Relaxed surfaces of ZnMnO3 (R-3)

Miller indices refer to the conventional cell with roughly a = 5.0 Å, c = 13.8 Å. A slab's termination, or an adsorbate's site, needn't be the most stable one. Unless it was free, the lattice is the bulk crystal's, which may come from another functional.

A (0001) slab with OH added as an adsorbate (1 H, 4 Mn, 13 O and 4 Zn atoms, net moment 11 μB), relaxed in r2SCAN with the first 11 atoms held:
22
Lattice="4.9479 0 0 -2.4739 4.285 0 0 0 22.5567" pbc="T T F"
Zn 0 0 6.42
O 3.093 0.024 6.653
O 0.948 1.594 6.653
O 3.38 2.667 6.653
Mn 0 2.857 7.642
Mn 2.474 1.428 7.76
O -0.854 1.572 8.768
O 1.539 2.759 8.768
O -0.685 4.239 8.768
Zn 0 0 9.637
Zn 0 2.857 10.42
O 3.427 0.123 11.242
O 0.873 1.259 11.243
O 3.134 2.906 11.24
Mn 2.475 1.429 12.263
Mn 0.004 0.003 12.393
O 1.596 0.148 13.32
O 4.036 1.304 13.324
O 1.817 2.831 13.325
Zn 0.02 2.835 14.103
O 0.007 2.951 15.957
H -0.414 3.76 16.275

A (0001) slab (6 Mn, 18 O and 6 Zn atoms, net moment 18 μB), relaxed in r2SCAN+rVV10+U:
30
Lattice="4.9502 0 0 -2.4751 4.287 0 0 0 27.0811" pbc="T T F"
Zn 0 0 7.664
O 3.097 0.025 7.888
O 0.948 1.593 7.888
O 3.38 2.67 7.888
Mn 0 2.858 8.884
Mn 2.475 1.429 8.996
O -0.856 1.578 10.01
O 1.536 2.756 10.01
O -0.68 4.239 10.01
Zn 0 0 10.846
Zn 0 2.858 11.683
O 3.439 0.106 12.482
O 0.848 1.256 12.482
O 3.139 2.925 12.482
Mn 2.475 1.429 13.43
Mn 0 0 13.652
O 1.627 0.173 14.599
O 3.987 1.323 14.599
O 1.811 2.791 14.599
Zn 0 2.858 15.399
Zn 2.475 1.429 16.235
O 0.68 1.477 17.071
O -1.536 2.96 17.071
O 0.856 4.138 17.071
Mn 0 0 18.085
Mn 0 2.858 18.197
O -0.622 1.404 19.193
O 1.57 3.046 19.193
O -0.948 4.123 19.193
Zn 2.475 1.429 19.417

A (0001) slab (10 Mn, 30 O and 10 Zn atoms, net moment 30 μB), relaxed in r2SCAN+rVV10+U with the first 20 atoms held:
50
Lattice="4.9502 0 0 -2.4751 4.287 0 0 0 36.2086" pbc="T T F"
Mn 0 0 13.646
O 1.625 0.176 14.6
O 3.985 1.319 14.6
O 1.816 2.792 14.6
Zn 0 2.858 15.377
Zn 2.475 1.429 16.267
O 0.66 1.495 17.045
O -1.51 2.968 17.045
O 0.85 4.111 17.045
Mn 0 0 17.999
Mn 0 2.858 18.21
O -0.66 1.363 19.164
O 1.625 3.034 19.164
O -0.965 4.177 19.164
Zn 2.475 1.429 19.941
Zn 0 0 20.831
O 3.135 0.066 21.609
O 0.965 1.539 21.609
O 3.326 2.682 21.609
Mn 0 2.858 22.563
Zn 0 0 7.662
O 3.097 0.025 7.887
O 0.948 1.593 7.887
O 3.38 2.669 7.887
Mn 0 2.858 8.883
Mn 2.475 1.429 8.994
O -0.856 1.578 10.008
O 1.536 2.757 10.008
O -0.68 4.239 10.008
Zn 0 0 10.844
Zn 0 2.858 11.681
O 3.437 0.106 12.481
O 0.848 1.257 12.481
O 3.14 2.924 12.481
Mn 2.475 1.429 13.433
Mn 2.475 1.429 22.776
O -0.848 1.601 23.727
O 1.513 2.752 23.727
O -0.665 4.221 23.727
Zn 0 0 24.527
Zn 0 2.858 25.365
O 3.414 0.101 26.2
O 0.856 1.28 26.2
O 3.155 2.906 26.2
Mn 2.475 1.429 27.214
Mn 0 0 27.325
O 1.57 0.189 28.322
O 4.002 1.265 28.322
O 1.854 2.833 28.322
Zn 0 2.858 28.547
